Relaxed surfaces of Pd3Cu21Au10Ag2 (Pmmm)

Miller indices refer to the conventional cell with roughly a = 11.7 Å, b = 11.7 Å, c = 3.6 Å. A slab's termination, or an adsorbate's site, needn't be the most stable one. Unless it was free, the lattice is the bulk crystal's, which may come from another functional.

A (100) slab (2 Ag, 10 Au, 21 Cu and 3 Pd atoms), relaxed in r2SCAN with the first 12 atoms held:
36
Lattice="3.6459 0 0 0 11.6241 0 0 0 24.186" pbc="T T F"
Pd 0 0 11.149
Au 0 3.914 11.107
Cu 1.823 5.812 11.089
Au 0 7.71 11.107
Cu 1.823 1.915 11.169
Cu 1.823 9.709 11.169
Cu 1.823 0 13.098
Au 0 1.967 13.134
Au 0 9.657 13.134
Cu 1.823 3.887 13.182
Au 0 5.812 13.184
Cu 1.823 7.737 13.182
Pd 0 0 7.235
Cu 1.823 1.94 7.288
Au 0 3.92 7.256
Au 0 7.704 7.256
Cu 1.823 9.684 7.288
Cu 1.823 5.812 7.419
Cu 1.823 0 9.15
Ag 0 1.915 9.184
Cu 1.823 3.959 9.173
Cu 0 5.812 9.196
Cu 1.823 7.665 9.173
Ag 0 9.709 9.184
Cu 0 3.872 15.032
Cu 1.823 5.812 15.049
Cu 0 7.752 15.032
Pd 0 0 15.059
Cu 1.823 1.98 15.059
Cu 1.823 9.644 15.059
Cu 1.823 3.899 16.784
Cu 1.823 7.725 16.784
Cu 1.823 0 16.887
Au 0 5.812 16.9
Au 0 2.001 16.96
Au 0 9.623 16.96

A (010) slab (2 Ag, 10 Au, 21 Cu and 3 Pd atoms), relaxed in r2SCAN with the first 12 atoms held:
36
Lattice="3.6459 0 0 0 11.715 0 0 0 24.1404" pbc="T T F"
Au 0 3.935 11.033
Cu 1.823 5.858 10.954
Au 0 7.78 11.033
Cu 0 0 11.07
Cu 1.823 1.86 11.059
Cu 1.823 9.855 11.059
Cu 1.823 0 12.953
Au 0 1.908 12.979
Cu 1.823 3.873 13.032
Ag 0 5.858 13.022
Cu 1.823 7.842 13.032
Au 0 9.807 12.979
Au 0 3.95 7.187
Au 0 7.765 7.187
Cu 0 0 7.342
Cu 1.823 1.917 7.289
Cu 1.823 9.798 7.289
Cu 1.823 5.858 7.352
Cu 1.823 0 9.127
Au 0 1.88 9.142
Cu 1.823 3.97 9.092
Cu 0 5.858 9.12
Cu 1.823 7.745 9.092
Au 0 9.835 9.142
Pd 0 0 14.947
Cu 1.823 1.948 14.949
Cu 1.823 9.767 14.949
Pd 0 3.921 14.952
Cu 1.823 5.858 15.013
Pd 0 7.794 14.952
Cu 1.823 3.85 16.748
Cu 1.823 7.865 16.748
Cu 1.823 0 16.789
Au 0 1.943 16.915
Au 0 9.772 16.915
Ag 0 5.858 16.978

A (210) slab (4 Ag, 20 Au, 42 Cu and 6 Pd atoms), relaxed in r2SCAN with the first 36 atoms held:
72
Lattice="3.6459 0 0 0 26.033 0 0 0 25.6804" pbc="T T F"
Cu 1.823 0.082 10.634
Au 0 4.373 10.608
Cu 1.823 8.725 10.616
Cu 0 13.098 10.634
Cu 1.823 17.471 10.652
Au 0 21.823 10.66
Cu 1.823 2.637 11.429
Pd 0 7.023 11.495
Cu 1.823 11.473 11.453
Au 0 15.658 11.497
Cu 1.823 20.049 11.513
Cu 0 24.387 11.505
Au 0 0.917 12.293
Cu 1.823 5.305 12.339
Cu 1.823 13.955 12.335
Ag 0 9.627 12.383
Au 0 18.309 12.431
Cu 1.823 22.704 12.352
Cu 1.823 7.908 13.249
Au 0 12.268 13.205
Pd 0 20.924 13.249
Cu 1.823 25.233 13.161
Au 0 3.547 13.294
Cu 1.823 16.616 13.338
Ag 0 6.189 14.116
Cu 1.823 19.144 14.147
Au 0 23.54 14.068
Cu 1.823 1.861 14.164
Cu 1.823 10.511 14.16
Au 0 14.898 14.206
Au 0 0.157 15.002
Cu 1.823 4.342 15.046
Pd 0 8.792 15.004
Cu 0 17.462 14.994
Cu 1.823 21.799 14.985
Cu 1.823 13.178 15.07
Au 0 2.571 7.326
Pd 0 5.259 8.045
Au 0 13.919 8.151
Cu 1.823 0.99 8.273
Ag 0 16.63 8.823
Cu 1.823 3.54 8.908
Au 0 7.877 8.881
Au 0 25.253 8.983
Cu 1.823 12.318 9.074
Cu 1.823 20.876 9.141
Cu 1.823 6.141 9.724
Au 0 10.544 9.705
Cu 0 1.811 9.809
Cu 1.823 14.824 9.79
Pd 0 19.176 9.788
Cu 1.823 23.562 9.894
Cu 0 2.708 15.814
Cu 1.823 15.799 15.834
Cu 1.823 7.101 15.89
Au 0 19.968 15.921
Cu 1.823 24.418 15.881
Au 0 11.393 16.024
Cu 1.823 9.634 16.553
Cu 1.823 18.277 16.63
Cu 1.823 1.032 16.694
Au 0 5.299 16.725
Cu 0 14.003 16.721
Pd 0 22.651 16.715
Cu 1.823 3.544 17.409
Cu 1.823 12.493 17.448
Cu 1.823 20.993 17.418
Au 0 16.611 17.525
Ag 0 25.262 17.756
Cu 1.823 14.852 18.11
Cu 1.823 23.413 18.224
Au 0 1.956 18.318

A (110) slab (4 Ag, 20 Au, 42 Cu and 6 Pd atoms), relaxed in r2SCAN with the first 26 atoms held:
72
Lattice="3.6459 0 0 0 16.5033 0 0 0 29.6509" pbc="T T F"
Au 0 2.904 11.467
Cu 1.823 6.898 12.719
Cu 1.823 9.717 12.737
Cu 1.823 1.547 12.832
Cu 1.823 4.222 12.775
Cu 1.823 12.474 12.775
Cu 1.823 15.231 12.814
Cu 0 2.859 14.149
Au 0 5.541 14.084
Ag 0 11.118 14.142
Au 0 0.16 14.16
Au 0 8.352 14.2
Pd 0 13.869 14.159
Cu 1.823 1.533 15.486
Cu 1.823 4.187 15.451
Cu 1.823 12.534 15.532
Cu 1.823 15.252 15.532
Cu 1.823 7.029 15.56
Cu 1.823 9.662 15.61
Au 0 2.869 16.848
Pd 0 0.129 16.901
Au 0 5.679 16.894
Cu 0 8.38 16.901
Au 0 11.082 16.908
Au 0 13.892 16.954
Cu 1.823 7.099 18.192
Cu 1.823 9.596 7.432
Cu 1.823 12.48 7.438
Cu 1.823 1.289 7.518
Cu 1.823 4.199 7.498
Cu 1.823 6.98 7.468
Cu 1.823 15.357 7.493
Au 0 11.052 8.528
Au 0 13.905 8.548
Au 0 2.746 8.559
Au 0 5.575 8.649
Pd 0 8.307 8.638
Cu 0 0.078 8.679
Cu 1.823 1.455 10.029
Cu 1.823 9.701 10.024
Cu 1.823 12.411 10.013
Cu 1.823 15.27 9.986
Cu 1.823 4.26 10.108
Cu 1.823 6.9 10.079
Au 0 0.092 11.363
Cu 0 5.582 11.401
Au 0 8.283 11.396
Pd 0 11.078 11.382
Ag 0 13.822 11.39
Cu 1.823 1.513 18.291
Cu 1.823 4.211 18.281
Cu 1.823 9.729 18.254
Cu 1.823 15.219 18.346
Cu 1.823 12.582 18.367
Au 0 0.091 19.64
Au 0 8.398 19.603
Pd 0 2.888 19.684
Ag 0 5.639 19.66
Au 0 11.215 19.698
Cu 0 13.899 19.656
Cu 1.823 15.188 21.027
Cu 1.823 1.524 21.061
Cu 1.823 4.284 21.068
Cu 1.823 7.081 21.115
Cu 1.823 9.837 21.13
Cu 1.823 12.517 21.07
Pd 0 5.714 22.347
Cu 0 11.173 22.291
Au 0 0.111 22.425
Au 0 13.809 22.354
Ag 0 2.921 22.465
Au 0 8.525 22.453

A (100) slab (2 Ag, 10 Au, 21 Cu and 3 Pd atoms), relaxed in RPBE with the first 18 atoms held:
36
Lattice="3.7567 0 0 0 11.8301 0 0 0 24.3797" pbc="T T F"
Pd 0 0 5.988
Cu 1.878 1.976 6.041
Au 0 3.993 6.01
Au 0 7.837 6.01
Cu 1.878 9.854 6.041
Cu 1.878 5.915 6.173
Cu 1.878 0 7.946
Ag 0 1.947 7.979
Cu 1.878 4.022 7.971
Cu 0 5.915 7.99
Cu 1.878 7.808 7.971
Ag 0 9.883 7.979
Au 0 3.985 9.94
Cu 1.878 5.915 9.935
Au 0 7.845 9.94
Pd 0 0 9.989
Cu 1.878 1.95 10.009
Cu 1.878 9.88 10.009
Cu 1.878 0 11.976
Au 0 1.997 12.011
Au 0 9.834 12.011
Cu 1.878 3.955 12.064
Au 0 5.915 12.054
Cu 1.878 7.876 12.064
Pd 0 0 13.979
Cu 1.878 2.006 13.975
Cu 0 3.94 13.95
Cu 1.878 5.915 13.962
Cu 0 7.89 13.95
Cu 1.878 9.825 13.975
Cu 1.878 3.969 15.743
Cu 1.878 7.861 15.743
Cu 1.878 0 15.834
Au 0 2.037 15.92
Au 0 5.915 15.861
Au 0 9.793 15.92

A (100) slab with O added as an adsorbate (4 Ag, 20 Au, 42 Cu, 1 O and 6 Pd atoms), relaxed in RPBE with the first 36 atoms held:
73
Lattice="7.5134 0 0 0 11.8301 0 0 0 24.3797" pbc="T T F"
Au 0 2.037 5.973
Au 3.757 2.037 5.973
Au 0 5.915 6.031
Au 3.757 5.915 6.031
Au 0 9.793 5.973
Au 3.757 9.793 5.973
Cu 1.878 0 6.056
Cu 5.635 0 6.056
Cu 1.878 3.969 6.145
Cu 5.635 3.969 6.145
Cu 1.878 7.861 6.145
Cu 5.635 7.861 6.145
Pd 0 0 7.912
Pd 3.757 0 7.912
Cu 1.878 2.006 7.914
Cu 5.635 2.006 7.914
Cu 0 3.939 7.937
Cu 3.757 3.939 7.937
Cu 1.878 5.915 7.923
Cu 5.635 5.915 7.923
Cu 0 7.891 7.937
Cu 3.757 7.891 7.937
Cu 1.878 9.825 7.914
Cu 5.635 9.825 7.914
Cu 1.878 3.956 9.837
Cu 5.635 3.956 9.837
Au 0 5.915 9.82
Au 3.757 5.915 9.82
Cu 1.878 7.874 9.837
Cu 5.635 7.874 9.837
Cu 1.878 0 9.908
Cu 5.635 0 9.908
Au 0 2.002 9.874
Au 3.757 2.002 9.874
Au 0 9.828 9.874
Au 3.757 9.828 9.874
Pd 0.045 0 11.884
Pd 3.712 0 11.884
Cu 5.635 1.93 11.861
Cu 1.878 1.959 11.905
Cu 1.878 9.871 11.905
Cu 5.635 9.901 11.861
Au 3.767 3.973 11.95
Au 7.503 3.973 11.95
Cu 1.878 5.915 11.998
Cu 5.635 5.915 11.984
Au 3.767 7.857 11.95
Au 7.503 7.857 11.95
Cu 5.635 0 13.772
Ag 3.772 1.94 13.934
Ag 7.498 1.94 13.934
Cu 1.878 4.005 13.912
Cu 0 5.915 13.884
Cu 3.756 5.915 13.884
Cu 1.878 7.825 13.912
Ag 3.772 9.89 13.934
Ag 7.498 9.89 13.934
Cu 1.878 0 13.972
Cu 5.635 4.057 13.95
Cu 5.635 7.773 13.95
Cu 1.878 5.915 15.711
Cu 5.635 5.915 15.747
Cu 1.878 1.961 15.924
Cu 5.635 2.181 15.888
Au 0.059 4.022 15.893
Au 3.698 4.022 15.893
Au 0.059 7.808 15.893
Au 3.698 7.808 15.893
Cu 5.635 9.649 15.888
Cu 1.878 9.869 15.924
Pd 4.186 0 15.964
Pd 7.084 0 15.964
O 1.878 0 16.163

A (100) slab (4 Ag, 20 Au, 42 Cu and 6 Pd atoms), relaxed in RPBE with the first 36 atoms held:
72
Lattice="7.5134 0 0 0 11.8301 0 0 0 24.3797" pbc="T T F"
Au 0 2.037 5.973
Au 3.757 2.037 5.973
Au 0 5.915 6.031
Au 3.757 5.915 6.031
Au 0 9.793 5.973
Au 3.757 9.793 5.973
Cu 1.878 0 6.056
Cu 5.635 0 6.056
Cu 1.878 3.969 6.145
Cu 5.635 3.969 6.145
Cu 1.878 7.861 6.145
Cu 5.635 7.861 6.145
Pd 0 0 7.912
Pd 3.757 0 7.912
Cu 1.878 2.006 7.914
Cu 5.635 2.006 7.914
Cu 0 3.939 7.937
Cu 3.757 3.939 7.937
Cu 1.878 5.915 7.923
Cu 5.635 5.915 7.923
Cu 0 7.891 7.937
Cu 3.757 7.891 7.937
Cu 1.878 9.825 7.914
Cu 5.635 9.825 7.914
Cu 1.878 3.956 9.837
Cu 5.635 3.956 9.837
Au 0 5.915 9.82
Au 3.757 5.915 9.82
Cu 1.878 7.874 9.837
Cu 5.635 7.874 9.837
Cu 1.878 0 9.908
Cu 5.635 0 9.908
Au 0 2.002 9.874
Au 3.757 2.002 9.874
Au 0 9.828 9.874
Au 3.757 9.828 9.874
Pd 0 0 11.883
Pd 3.757 0 11.883
Cu 1.878 1.943 11.872
Cu 5.635 1.947 11.878
Au 0.002 3.982 11.949
Au 3.754 3.982 11.949
Au 0.002 7.848 11.949
Au 3.754 7.849 11.949
Cu 1.878 9.887 11.872
Cu 5.635 9.883 11.878
Cu 1.878 5.915 11.99
Cu 5.635 5.915 11.991
Cu 1.878 0 13.918
Cu 5.635 0 13.949
Ag 0.005 1.947 13.906
Ag 3.752 1.946 13.906
Cu 1.878 4.03 13.932
Cu 5.635 4.022 13.92
Cu 0.002 5.915 13.907
Cu 3.755 5.915 13.907
Cu 1.878 7.8 13.932
Cu 5.635 7.809 13.92
Ag 0.005 9.883 13.906
Ag 3.752 9.884 13.906
Cu 1.879 5.915 15.725
Cu 5.635 5.915 15.718
Cu 5.636 1.951 15.844
Cu 5.636 9.879 15.844
Pd 0.03 0 15.899
Pd 3.726 0 15.9
Cu 1.878 1.988 15.852
Au 3.767 3.985 15.889
Au 7.504 3.986 15.889
Au 3.767 7.845 15.889
Au 7.504 7.844 15.889
Cu 1.878 9.842 15.852

A (100) slab with O2H added as an adsorbate (4 Ag, 20 Au, 42 Cu, 1 H, 2 O and 6 Pd atoms), relaxed in RPBE with the first 36 atoms held:
75
Lattice="7.5134 0 0 0 11.8301 0 0 0 24.3797" pbc="T T F"
Au 0 2.037 5.973
Au 3.757 2.037 5.973
Au 0 5.915 6.031
Au 3.757 5.915 6.031
Au 0 9.793 5.973
Au 3.757 9.793 5.973
Cu 1.878 0 6.056
Cu 5.635 0 6.056
Cu 1.878 3.969 6.145
Cu 5.635 3.969 6.145
Cu 1.878 7.861 6.145
Cu 5.635 7.861 6.145
Pd 0 0 7.912
Pd 3.757 0 7.912
Cu 1.878 2.006 7.914
Cu 5.635 2.006 7.914
Cu 0 3.939 7.937
Cu 3.757 3.939 7.937
Cu 1.878 5.915 7.923
Cu 5.635 5.915 7.923
Cu 0 7.891 7.937
Cu 3.757 7.891 7.937
Cu 1.878 9.825 7.914
Cu 5.635 9.825 7.914
Cu 1.878 3.956 9.837
Cu 5.635 3.956 9.837
Au 0 5.915 9.82
Au 3.757 5.915 9.82
Cu 1.878 7.874 9.837
Cu 5.635 7.874 9.837
Cu 1.878 0 9.908
Cu 5.635 0 9.908
Au 0 2.002 9.874
Au 3.757 2.002 9.874
Au 0 9.828 9.874
Au 3.757 9.828 9.874
Cu 1.877 1.941 11.876
Cu 5.633 1.951 11.857
Au -0.001 3.981 11.936
Au 3.75 3.982 11.939
Au 0.003 7.86 11.95
Cu 1.878 9.894 11.881
Cu 5.633 9.875 11.902
Pd 3.769 11.823 11.894
Pd 7.505 11.823 11.893
Cu 1.874 5.924 11.994
Cu 5.631 5.925 11.983
Au 3.745 7.861 11.952
Cu 1.876 0.028 13.947
Ag 3.768 1.939 13.892
Ag 7.494 1.943 13.89
Cu 1.873 4.019 13.913
Cu 5.63 4.027 13.903
Cu -0.001 5.912 13.88
Cu 3.747 5.913 13.881
Cu 5.632 7.82 13.902
Ag 0.042 9.903 13.94
Ag 3.716 9.899 13.943
Cu 1.873 7.831 13.953
Cu 5.627 11.824 13.962
Cu 1.867 5.917 15.71
Cu 5.643 5.883 15.708
Cu 1.875 2.025 15.797
Cu 5.611 2.01 15.829
Cu 5.638 9.832 15.828
Pd 7.412 0.046 15.934
Au 3.75 4 15.869
Au 7.507 3.988 15.87
Au 3.804 7.779 15.874
Au 7.474 7.808 15.873
Pd 3.781 0.049 15.964
Cu 1.864 9.73 15.976
O 2.527 10.809 17.485
O 1.38 11.688 17.977
H 1.043 11.121 18.7

A (100) slab with O2H added as an adsorbate (4 Ag, 20 Au, 42 Cu, 1 H, 2 O and 6 Pd atoms), relaxed in RPBE with the first 36 atoms held:
75
Lattice="7.5134 0 0 0 11.8301 0 0 0 24.3797" pbc="T T F"
Au 0 2.037 5.973
Au 3.757 2.037 5.973
Au 0 5.915 6.031
Au 3.757 5.915 6.031
Au 0 9.793 5.973
Au 3.757 9.793 5.973
Cu 1.878 0 6.056
Cu 5.635 0 6.056
Cu 1.878 3.969 6.145
Cu 5.635 3.969 6.145
Cu 1.878 7.861 6.145
Cu 5.635 7.861 6.145
Pd 0 0 7.912
Pd 3.757 0 7.912
Cu 1.878 2.006 7.914
Cu 5.635 2.006 7.914
Cu 0 3.939 7.937
Cu 3.757 3.939 7.937
Cu 1.878 5.915 7.923
Cu 5.635 5.915 7.923
Cu 0 7.891 7.937
Cu 3.757 7.891 7.937
Cu 1.878 9.825 7.914
Cu 5.635 9.825 7.914
Cu 1.878 3.956 9.837
Cu 5.635 3.956 9.837
Au 0 5.915 9.82
Au 3.757 5.915 9.82
Cu 1.878 7.874 9.837
Cu 5.635 7.874 9.837
Cu 1.878 0 9.908
Cu 5.635 0 9.908
Au 0 2.002 9.874
Au 3.757 2.002 9.874
Au 0 9.828 9.874
Au 3.757 9.828 9.874
Cu 1.88 1.948 11.876
Cu 5.637 1.943 11.858
Au 0.003 3.983 11.94
Au 3.762 3.984 11.937
Cu 1.88 9.887 11.878
Cu 5.639 9.883 11.911
Pd 0.002 11.822 11.893
Pd 3.754 11.823 11.889
Cu 1.883 5.927 11.99
Cu 5.64 5.928 11.984
Au 0.009 7.864 11.955
Au 3.759 7.861 11.95
Ag 7.501 1.943 13.895
Ag 3.774 1.951 13.887
Cu 1.882 4.022 13.908
Cu 5.64 4.036 13.91
Cu 0.009 5.913 13.883
Cu 3.758 5.914 13.884
Cu 5.639 7.826 13.909
Ag 3.699 9.898 13.941
Cu 5.649 11.818 13.913
Cu 1.884 0.037 13.963
Cu 1.883 7.825 13.95
Ag 0.064 9.9 13.959
Cu 1.895 5.919 15.713
Cu 5.618 5.889 15.71
Cu 1.887 1.988 15.811
Cu 5.65 2.04 15.826
Cu 5.623 9.822 15.82
Pd 3.888 0.051 15.899
Au 0.019 4.005 15.871
Au 3.746 3.985 15.876
Au 3.781 7.82 15.877
Au 7.478 7.776 15.871
Pd 7.428 0.057 15.96
Cu 1.927 9.798 16.023
O 1.247 10.967 17.458
O 0.521 10.21 18.526
H 0.492 10.904 19.212

A (100) slab with O2H added as an adsorbate (4 Ag, 20 Au, 42 Cu, 1 H, 2 O and 6 Pd atoms), relaxed in RPBE with the first 36 atoms held:
75
Lattice="7.5134 0 0 0 11.8301 0 0 0 24.3797" pbc="T T F"
Au 0 2.037 5.973
Au 3.757 2.037 5.973
Au 0 5.915 6.031
Au 3.757 5.915 6.031
Au 0 9.793 5.973
Au 3.757 9.793 5.973
Cu 1.878 0 6.056
Cu 5.635 0 6.056
Cu 1.878 3.969 6.145
Cu 5.635 3.969 6.145
Cu 1.878 7.861 6.145
Cu 5.635 7.861 6.145
Pd 0 0 7.912
Pd 3.757 0 7.912
Cu 1.878 2.006 7.914
Cu 5.635 2.006 7.914
Cu 0 3.939 7.937
Cu 3.757 3.939 7.937
Cu 1.878 5.915 7.923
Cu 5.635 5.915 7.923
Cu 0 7.891 7.937
Cu 3.757 7.891 7.937
Cu 1.878 9.825 7.914
Cu 5.635 9.825 7.914
Cu 1.878 3.956 9.837
Cu 5.635 3.956 9.837
Au 0 5.915 9.82
Au 3.757 5.915 9.82
Cu 1.878 7.874 9.837
Cu 5.635 7.874 9.837
Cu 1.878 0 9.908
Cu 5.635 0 9.908
Au 0 2.002 9.874
Au 3.757 2.002 9.874
Au 0 9.828 9.874
Au 3.757 9.828 9.874
Cu 5.639 1.935 11.86
Cu 1.877 1.954 11.878
Au 3.766 3.984 11.938
Au 0.007 7.858 11.948
Au 3.769 7.851 11.95
Cu 1.877 9.874 11.861
Cu 5.637 9.887 11.906
Pd 0.018 11.823 11.895
Pd 3.744 11.828 11.883
Au 7.508 3.981 11.952
Cu 1.881 5.918 11.98
Cu 5.642 5.922 11.99
Ag 7.502 1.933 13.912
Ag 3.773 1.956 13.888
Cu 1.877 4.014 13.902
Cu 5.643 4.03 13.921
Cu 0.008 5.931 13.907
Cu 3.758 5.907 13.884
Cu 1.875 7.796 13.933
Cu 5.657 7.829 13.913
Ag 3.671 9.891 13.915
Cu 5.644 11.802 13.871
Cu 1.876 0.028 14.006
Ag 0.075 9.888 13.951
Cu 1.887 5.921 15.707
Cu 5.644 5.884 15.711
Cu 1.892 1.949 15.833
Cu 5.58 9.822 15.76
Pd 3.898 0.056 15.882
Pd 7.347 0.056 15.949
Cu 5.633 2.08 15.856
Au 0.042 3.991 15.883
Au 3.734 3.997 15.876
Au 3.796 7.798 15.857
Au 7.468 7.803 15.915
Cu 2.001 9.938 16.006
O 1.1 9.529 17.665
O 0.321 10.741 18.072
H 7.058 10.316 18.487
